Relaxed structures from a DFT study of BH3 adsorbed on bare TiN(100)

They can include metastable forms and reference structures, such as a clean host or a free molecule. Learned potentials proposed many of the starting structures, and made any amorphous part.

A slab (BH3N52Ti52), relaxed in rev-vdW-DF2 with the first 52 atoms held:
108
Lattice="10.7851 0 0 0 10.7851 0 0 0 23.0322" pbc="T T F"
N 0 0 5.007
Ti 2.074 0.415 5.007
N 4.148 0.829 5.007
Ti 6.222 1.245 5.007
N 8.297 1.659 5.007
Ti 10.37 2.074 5.007
N 1.659 2.489 5.007
Ti 3.733 2.904 5.007
N 5.807 3.319 5.007
Ti 7.881 3.733 5.007
N 9.955 4.148 5.007
Ti 1.245 4.563 5.007
N 3.319 4.978 5.007
Ti 5.393 5.393 5.007
N 7.466 5.807 5.007
Ti 9.54 6.222 5.007
N 0.829 6.637 5.007
Ti 2.904 7.052 5.007
N 4.978 7.466 5.007
Ti 7.052 7.881 5.007
N 9.126 8.297 5.007
Ti 0.415 8.711 5.007
N 2.489 9.126 5.007
Ti 4.563 9.54 5.007
N 6.637 9.955 5.007
Ti 8.711 10.37 5.007
Ti 0 0 7.122
N 2.074 0.415 7.122
Ti 4.148 0.829 7.122
N 6.222 1.245 7.122
Ti 8.297 1.659 7.122
N 10.37 2.074 7.122
Ti 1.659 2.489 7.122
N 3.733 2.904 7.122
Ti 5.807 3.319 7.122
N 7.881 3.733 7.122
Ti 9.955 4.148 7.122
N 1.245 4.563 7.122
Ti 3.319 4.978 7.122
N 5.393 5.393 7.122
Ti 7.466 5.807 7.122
N 9.54 6.222 7.122
Ti 0.829 6.637 7.122
N 2.904 7.052 7.122
Ti 4.978 7.466 7.122
N 7.052 7.881 7.122
Ti 9.126 8.297 7.122
N 0.415 8.711 7.122
Ti 2.489 9.126 7.122
N 4.563 9.54 7.122
Ti 6.637 9.955 7.122
N 8.711 10.37 7.122
Ti 2.075 0.425 9.231
Ti 6.221 1.24 9.224
Ti 10.379 2.089 9.243
Ti 3.717 2.903 9.243
N 5.808 3.318 9.249
Ti 7.892 3.734 9.23
Ti 1.238 4.553 9.245
Ti 5.388 5.395 9.233
Ti 9.548 6.21 9.242
Ti 2.902 7.045 9.236
N 4.978 7.468 9.249
Ti 7.052 7.887 9.226
N 9.126 8.294 9.249
Ti 0.414 8.705 9.231
N 2.489 9.128 9.248
Ti 4.568 9.542 9.226
N 6.637 9.956 9.249
Ti 8.705 10.371 9.225
N -0.001 0 9.252
N 4.147 0.831 9.252
N 8.298 1.66 9.251
N 1.657 2.486 9.253
N 9.954 4.148 9.253
N 3.318 4.976 9.252
N 7.466 5.808 9.252
N 0.831 6.635 9.251
Ti 4.157 0.833 11.245
Ti 8.298 1.652 11.242
Ti 5.823 3.312 11.24
Ti 3.398 4.991 11.243
Ti 7.45 5.812 11.245
Ti 0.827 6.717 11.242
Ti 4.976 7.478 11.243
Ti 9.118 8.293 11.242
Ti 2.495 9.144 11.24
Ti 6.638 9.958 11.244
Ti 10.779 10.768 11.242
Ti 1.669 2.42 11.291
Ti 9.885 4.147 11.29
N 2.08 0.408 11.407
N 6.221 1.24 11.391
N 10.358 2.056 11.358
N 3.743 2.909 11.388
N 7.874 3.729 11.407
N 1.242 4.559 11.4
N 5.4 5.399 11.405
N 9.541 6.235 11.388
N 2.906 7.052 11.393
N 7.052 7.888 11.391
N 0.412 8.717 11.405
N 4.569 9.542 11.392
N 8.705 10.37 11.39
B 1.026 4.237 12.896
H 1.457 3.075 13.193
H 10.572 4.196 13.193
H 1.556 5.029 13.667

A slab (BH3N52Ti52), relaxed in vdW-DF2 with the first 52 atoms held:
108
Lattice="11.0371 0 0 0 11.0371 0 0 0 23.5704" pbc="T T F"
N 0 0 5.124
Ti 2.122 0.424 5.124
N 4.245 0.849 5.124
Ti 6.367 1.274 5.124
N 8.491 1.698 5.124
Ti 10.613 2.122 5.124
N 1.698 2.547 5.124
Ti 3.821 2.972 5.124
N 5.943 3.396 5.124
Ti 8.065 3.821 5.124
N 10.188 4.245 5.124
Ti 1.274 4.67 5.124
N 3.396 5.094 5.124
Ti 5.519 5.519 5.124
N 7.641 5.943 5.124
Ti 9.763 6.367 5.124
N 0.849 6.792 5.124
Ti 2.972 7.217 5.124
N 5.094 7.641 5.124
Ti 7.217 8.065 5.124
N 9.339 8.491 5.124
Ti 0.424 8.915 5.124
N 2.547 9.339 5.124
Ti 4.67 9.763 5.124
N 6.792 10.188 5.124
Ti 8.915 10.613 5.124
Ti 0 0 7.288
N 2.122 0.424 7.288
Ti 4.245 0.849 7.288
N 6.367 1.274 7.288
Ti 8.491 1.698 7.288
N 10.613 2.122 7.288
Ti 1.698 2.547 7.288
N 3.821 2.972 7.288
Ti 5.943 3.396 7.288
N 8.065 3.821 7.288
Ti 10.188 4.245 7.288
N 1.274 4.67 7.288
Ti 3.396 5.094 7.288
N 5.519 5.519 7.288
Ti 7.641 5.943 7.288
N 9.763 6.367 7.288
Ti 0.849 6.792 7.288
N 2.972 7.217 7.288
Ti 5.094 7.641 7.288
N 7.217 8.065 7.288
Ti 9.339 8.491 7.288
N 0.424 8.915 7.288
Ti 2.547 9.339 7.288
N 4.67 9.763 7.288
Ti 6.792 10.188 7.288
N 8.915 10.613 7.288
Ti 2.123 0.438 9.445
Ti 6.366 1.268 9.437
Ti 8.081 3.822 9.444
Ti 5.514 5.521 9.447
Ti 7.217 8.072 9.44
Ti 0.424 8.907 9.445
Ti 4.676 9.766 9.44
Ti 8.908 10.614 9.438
N 4.245 0.851 9.477
N 8.492 1.699 9.477
Ti 10.625 2.143 9.467
N 1.696 2.544 9.482
Ti 3.797 2.971 9.463
N 5.944 3.395 9.476
N 10.186 4.245 9.482
Ti 1.265 4.656 9.477
N 3.395 5.092 9.479
N 7.639 5.943 9.479
Ti 9.773 6.351 9.463
N 0.851 6.79 9.479
Ti 2.97 7.208 9.454
N 5.094 7.643 9.475
N 9.339 8.487 9.475
N 2.548 9.343 9.475
N 6.793 10.19 9.474
N -0.001 11.036 9.478
Ti 4.262 0.854 11.513
Ti 8.495 1.684 11.509
Ti 5.967 3.384 11.507
Ti 3.493 5.11 11.511
Ti 7.613 5.952 11.514
Ti 0.852 6.891 11.511
Ti 5.089 7.662 11.511
Ti 9.324 8.481 11.509
Ti 2.557 9.367 11.508
Ti 6.795 10.192 11.512
Ti 11.025 11.01 11.509
N 6.368 1.268 11.646
N 10.596 2.096 11.605
Ti 1.71 2.46 11.572
N 3.835 2.977 11.643
Ti 10.099 4.253 11.572
N 9.762 6.384 11.643
N 2.974 7.218 11.648
N 7.216 8.073 11.646
N 4.676 9.766 11.647
N 8.907 10.611 11.645
N 2.129 0.42 11.665
N 8.06 3.817 11.665
N 1.272 4.669 11.69
N 5.525 5.527 11.662
N 0.422 8.92 11.662
B 1.044 4.33 13.199
H 1.466 3.168 13.47
H 10.846 4.284 13.471
H 1.561 5.097 13.981

A slab (BH3N52Ti52), relaxed in RPBE with the first 52 atoms held:
108
Lattice="10.896 0 0 0 10.896 0 0 0 23.2691" pbc="T T F"
N 0 0 5.058
Ti 2.095 0.419 5.058
N 4.191 0.838 5.058
Ti 6.286 1.258 5.058
N 8.382 1.676 5.058
Ti 10.477 2.095 5.058
N 1.676 2.514 5.058
Ti 3.772 2.934 5.058
N 5.867 3.353 5.058
Ti 7.962 3.772 5.058
N 10.057 4.191 5.058
Ti 1.258 4.61 5.058
N 3.353 5.029 5.058
Ti 5.448 5.448 5.058
N 7.543 5.867 5.058
Ti 9.639 6.286 5.058
N 0.838 6.706 5.058
Ti 2.934 7.124 5.058
N 5.029 7.543 5.058
Ti 7.124 7.962 5.058
N 9.22 8.382 5.058
Ti 0.419 8.801 5.058
N 2.514 9.22 5.058
Ti 4.61 9.639 5.058
N 6.706 10.057 5.058
Ti 8.801 10.477 5.058
Ti 0 0 7.195
N 2.095 0.419 7.195
Ti 4.191 0.838 7.195
N 6.286 1.258 7.195
Ti 8.382 1.676 7.195
N 10.477 2.095 7.195
Ti 1.676 2.514 7.195
N 3.772 2.934 7.195
Ti 5.867 3.353 7.195
N 7.962 3.772 7.195
Ti 10.057 4.191 7.195
N 1.258 4.61 7.195
Ti 3.353 5.029 7.195
N 5.448 5.448 7.195
Ti 7.543 5.867 7.195
N 9.639 6.286 7.195
Ti 0.838 6.706 7.195
N 2.934 7.124 7.195
Ti 5.029 7.543 7.195
N 7.124 7.962 7.195
Ti 9.22 8.382 7.195
N 0.419 8.801 7.195
Ti 2.514 9.22 7.195
N 4.61 9.639 7.195
Ti 6.706 10.057 7.195
N 8.801 10.477 7.195
N -0.001 -0.001 9.344
Ti 2.096 0.431 9.328
N 4.19 0.84 9.344
Ti 6.285 1.252 9.32
N 8.384 1.677 9.343
Ti 10.486 2.112 9.341
Ti 3.753 2.933 9.341
N 5.868 3.352 9.341
Ti 7.976 3.772 9.328
Ti 1.25 4.599 9.346
N 3.351 5.026 9.347
Ti 5.443 5.45 9.33
N 7.542 5.867 9.345
Ti 9.647 6.273 9.341
N 0.84 6.702 9.347
Ti 2.932 7.116 9.334
N 5.028 7.545 9.341
Ti 7.125 7.969 9.322
N 9.22 8.379 9.341
Ti 0.418 8.793 9.329
N 2.515 9.223 9.34
Ti 4.616 9.641 9.323
N 6.706 10.059 9.34
Ti 8.794 10.477 9.32
N 1.673 2.513 9.352
N 10.057 4.191 9.352
Ti 8.384 1.666 11.346
Ti 5.888 3.344 11.345
Ti 5.025 7.559 11.347
Ti 9.208 8.376 11.347
Ti 2.522 9.243 11.346
Ti 6.707 10.06 11.349
Ti 10.887 10.873 11.347
Ti 4.202 0.843 11.351
Ti 1.684 2.44 11.407
Ti 9.982 4.191 11.407
Ti 3.441 5.042 11.352
Ti 7.523 5.873 11.351
Ti 0.836 6.795 11.352
N 2.101 0.413 11.532
N 6.285 1.252 11.515
N 10.461 2.071 11.473
N 3.786 2.939 11.509
N 7.956 3.767 11.532
N 1.258 4.611 11.548
N 5.455 5.455 11.53
N 9.637 6.302 11.509
N 2.937 7.127 11.515
N 7.124 7.97 11.515
N 0.416 8.806 11.53
N 4.616 9.64 11.516
N 8.793 10.476 11.514
B 1.022 4.26 13.05
H 1.451 3.092 13.336
H 10.675 4.216 13.336
H 1.54 5.032 13.849
